Relaxed crystal structures

NiZr2Te4 (Cm), relaxed in r2SCAN+rVV10:
{"group": "Cm", "cell": {"a": 14.693, "b": 4.052, "c": 6.953, "beta": 118.05}, "sites": [["Ni", "2a", 0, 0, 0], ["Zr", "2a", 0.1679, 0, 0.4898], ["Zr", "2a", 0.6535, 0, 0.9979], ["Te", "2a", 0.0274, 0, 0.6784], ["Te", "2a", 0.2972, 0, 0.2894], ["Te", "2a", 0.5235, 0, 0.2117], ["Te", "2a", 0.7976, 0, 0.7994]]}

Cs2SnTe4 (Pnma), relaxed in r2SCAN+rVV10:
{"group": "Pnma", "cell": {"a": 12.601, "b": 11.911, "c": 7.775}, "sites": [["Cs", "8d", 0.1436, 0.0551, 0.1028], ["Sn", "4c", 0.437, 0.25, 0.9991], ["Te", "4c", 0.2747, 0.25, 0.7589], ["Te", "4c", 0.3776, 0.25, 0.338], ["Te", "8d", 0.0732, 0.0697, 0.5899]]}

Cs2GeTe4 (Pnma), relaxed in r2SCAN+rVV10:
{"group": "Pnma", "cell": {"a": 12.569, "b": 11.577, "c": 7.647}, "sites": [["Cs", "8d", 0.1449, 0.0572, 0.0967], ["Ge", "4c", 0.4378, 0.25, 0.9934], ["Te", "4c", 0.2889, 0.25, 0.7579], ["Te", "4c", 0.3816, 0.25, 0.3169], ["Te", "8d", 0.0695, 0.077, 0.5863]]}

RuMo2Te4 (P1), relaxed in r2SCAN+rVV10:
{"group": "P1", "cell": {"a": 7.056, "b": 7.106, "c": 7.12, "alpha": 92.89, "beta": 93.67, "gamma": 94.86}, "sites": [["Ru", "1a", 0, 0, 0], ["Ru", "1a", 0.1304, 0.6919, 0.1628], ["Mo", "1a", 0.0848, 0.4943, 0.8181], ["Mo", "1a", 0.2975, 0.8295, 0.8624], ["Mo", "1a", 0.792, 0.6534, 0.9493], ["Mo", "1a", 0.9588, 0.7902, 0.6577], ["Te", "1a", 0.1651, 0.1289, 0.6884], ["Te", "1a", 0.2814, 0.6254, 0.5218], ["Te", "1a", 0.33, 0.0268, 0.2006], ["Te", "1a", 0.4196, 0.5077, 0.0336], ["Te", "1a", 0.6686, 0.9777, 0.7854], ["Te", "1a", 0.7428, 0.4495, 0.6134], ["Te", "1a", 0.8243, 0.8539, 0.2849], ["Te", "1a", 0.9188, 0.3552, 0.143]]}
